Relaxed structures: Y2Fe3Al

Films of Y2Fe3Al with (10-10) faces were cut to different thicknesses. Each has the bulk's composition, and bare surfaces. Indices refer to the conventional cell of the ordered crystal (P63/mmc). The in-plane lattice was held at the bulk's, and all atoms relaxed.

Y2Fe3Al (P63/mmc), spin-polarized, relaxed in r2SCAN+rVV10:
{"group": "P6_3/mmc", "cell": {"a": 5.27, "c": 8.682}, "sites": [["Al", "2a", 0, 0, 0], ["Fe", "6h", 0.173, 0.346, 0.75], ["Y", "4f", "1/3", "2/3", 0.0654]]}

The (10-10) surface of Y2Fe3Al (P63/mmc), 4.5 Å film, spin-polarized, relaxed in r2SCAN:
12
Lattice="5.2961 0 0 0 8.7598 0 0 0 16.084" pbc="T T F"
Y 0 0.312 6.411
Y 0 4.067 6.411
Fe 2.648 2.19 6.506
Fe 1.203 6.57 7.804
Fe 4.093 6.57 7.804
Al 2.648 0 8.042
Al 2.648 4.38 8.042
Fe 1.203 2.19 8.28
Fe 4.093 2.19 8.28
Fe 2.648 6.57 9.578
Y 0 4.692 9.673
Y 0 8.447 9.673

The (10-10) surface of Y2Fe3Al (P63/mmc), 4.5 Å film, spin-polarized, relaxed in PBEsol:
12
Lattice="5.148 0 0 0 8.3351 0 0 0 16.084" pbc="T T F"
Y 0 0.236 6.387
Y 0 3.931 6.387
Fe 2.574 2.084 6.511
Fe 1.141 6.251 7.87
Fe 4.007 6.251 7.87
Al 2.574 0 8.042
Al 2.574 4.168 8.042
Fe 1.141 2.084 8.214
Fe 4.007 2.084 8.214
Fe 2.574 6.251 9.573
Y 0 4.404 9.696
Y 0 8.099 9.696

The (10-10) surface of Y2Fe3Al (P63/mmc), 8.9 Å film, spin-polarized, relaxed in r2SCAN:
24
Lattice="5.2961 0 0 0 8.7598 0 0 0 20.5423" pbc="T T F"
Y 0 0.399 6.346
Y 0 3.981 6.346
Fe 2.648 2.19 6.667
Fe 1.3 6.57 7.451
Fe 3.996 6.57 7.451
Al 2.648 4.409 7.926
Al 2.648 8.731 7.926
Fe 1.203 2.19 8.561
Fe 4.093 2.19 8.561
Y 0 4.906 9.52
Y 0 8.234 9.52
Fe 2.648 6.57 9.611
Fe 0 2.19 10.931
Y 2.648 0.526 11.022
Y 2.648 3.854 11.022
Fe 1.445 6.57 11.981
Fe 3.851 6.57 11.981
Al 0 0.029 12.616
Al 0 4.351 12.616
Fe 1.348 2.19 13.091
Fe 3.948 2.19 13.091
Fe 0 6.57 13.875
Y 2.648 4.778 14.196
Y 2.648 8.361 14.196

The (10-10) surface of Y2Fe3Al (P63/mmc), 8.9 Å film, spin-polarized, relaxed in PBEsol:
24
Lattice="5.148 0 0 0 8.3351 0 0 0 20.5423" pbc="T T F"
Y 0 0.362 6.4
Y 0 3.805 6.4
Fe 2.574 2.084 6.761
Fe 1.184 6.251 7.576
Fe 3.964 6.251 7.576
Al 2.574 4.203 7.982
Al 2.574 8.3 7.982
Fe 1.178 2.084 8.632
Fe 3.97 2.084 8.632
Y 0 4.693 9.561
Fe 2.574 6.251 9.619
Y 0 7.81 9.561
Fe 0 2.084 10.924
Y 2.574 0.525 10.981
Y 2.574 3.642 10.981
Fe 1.396 6.251 11.911
Fe 3.752 6.251 11.911
Al 0 0.035 12.561
Al 0 4.132 12.561
Fe 1.39 2.084 12.966
Fe 3.758 2.084 12.966
Fe 0 6.251 13.782
Y 2.574 4.53 14.142
Y 2.574 7.973 14.142

The (10-10) surface of Y2Fe3Al (P63/mmc), 13.4 Å film, spin-polarized, relaxed in r2SCAN:
36
Lattice="5.2961 0 0 0 8.7598 0 0 0 25.0007" pbc="T T F"
Y 0 0.408 6.268
Y 0 3.972 6.268
Fe 2.648 2.19 6.621
Fe 1.302 6.57 7.346
Fe 3.994 6.57 7.346
Al 2.648 4.412 7.853
Al 2.648 8.727 7.853
Fe 1.212 2.19 8.526
Fe 4.084 2.19 8.526
Y 0 4.916 9.433
Y 0 8.224 9.433
Fe 2.648 6.57 9.528
Fe 0 2.19 10.911
Y 2.648 0.555 10.957
Y 2.648 3.825 10.957
Fe 1.371 6.57 11.763
Fe 3.925 6.57 11.763
Al 0 0 12.5
Al 0 4.38 12.5
Fe 1.371 2.19 13.238
Fe 3.925 2.19 13.238
Y 2.648 4.935 14.044
Y 2.648 8.205 14.044
Fe 0 6.57 14.09
Fe 2.648 2.19 15.472
Y 0 0.536 15.568
Y 0 3.844 15.568
Fe 1.212 6.57 16.475
Fe 4.084 6.57 16.475
Al 2.648 0.032 17.148
Al 2.648 4.347 17.148
Fe 1.302 2.19 17.655
Fe 3.994 2.19 17.655
Fe 2.648 6.57 18.379
Y 0 4.788 18.732
Y 0 8.352 18.732

The (10-10) surface of Y2Fe3Al (P63/mmc), 13.4 Å film, spin-polarized, relaxed in PBEsol:
36
Lattice="5.148 0 0 0 8.3351 0 0 0 25.0007" pbc="T T F"
Y 0 0.365 6.395
Y 0 3.803 6.395
Fe 2.574 2.084 6.772
Fe 1.188 6.251 7.546
Fe 3.96 6.251 7.546
Al 2.574 4.205 7.988
Al 2.574 8.297 7.988
Fe 1.192 2.084 8.659
Fe 3.956 2.084 8.659
Y 0 4.679 9.542
Y 0 7.823 9.542
Fe 2.574 6.251 9.614
Fe 0 2.084 10.94
Y 2.574 0.565 10.999
Y 2.574 3.602 10.999
Fe 1.344 6.251 11.769
Fe 3.805 6.251 11.769
Al 0 0 12.5
Al 0 4.168 12.5
Fe 1.344 2.084 13.232
Fe 3.805 2.084 13.232
Y 2.574 4.733 14.001
Y 2.574 7.77 14.001
Fe 0 6.251 14.061
Fe 2.574 2.084 15.386
Y 0 0.512 15.458
Y 0 3.656 15.458
Fe 1.192 6.251 16.342
Fe 3.956 6.251 16.342
Al 2.574 0.038 17.012
Al 2.574 4.13 17.012
Fe 1.188 2.084 17.455
Fe 3.96 2.084 17.455
Fe 2.574 6.251 18.229
Y 0 4.532 18.606
Y 0 7.97 18.606

The (10-10) surface of Y2Fe3Al (P63/mmc), 13.4 Å film, spin-polarized, relaxed in r2SCAN+rVV10:
36
Lattice="5.2701 0 0 0 8.6839 0 0 0 25.0007" pbc="T T F"
Y 0 0.398 6.273
Y 0 3.944 6.273
Fe 2.635 2.171 6.621
Fe 1.293 6.513 7.362
Fe 3.977 6.513 7.362
Al 2.635 4.369 7.871
Al 2.635 8.656 7.871
Fe 1.203 2.171 8.529
Fe 4.067 2.171 8.529
Y 0 4.873 9.446
Y 0 8.153 9.446
Fe 2.635 6.513 9.536
Fe 0 2.171 10.914
Y 2.635 0.555 10.963
Y 2.635 3.787 10.963
Fe 1.366 6.513 11.762
Fe 3.904 6.513 11.762
Al 0 0 12.5
Al 0 4.342 12.5
Fe 1.366 2.171 13.239
Fe 3.904 2.171 13.239
Y 2.635 4.897 14.038
Y 2.635 8.129 14.038
Fe 0 6.513 14.087
Fe 2.635 2.171 15.465
Y 0 0.531 15.554
Y 0 3.811 15.554
Fe 1.203 6.513 16.472
Fe 4.067 6.513 16.472
Al 2.635 0.027 17.129
Al 2.635 4.315 17.129
Fe 1.293 2.171 17.638
Fe 3.977 2.171 17.638
Fe 2.635 6.513 18.38
Y 0 4.74 18.728
Y 0 8.286 18.728
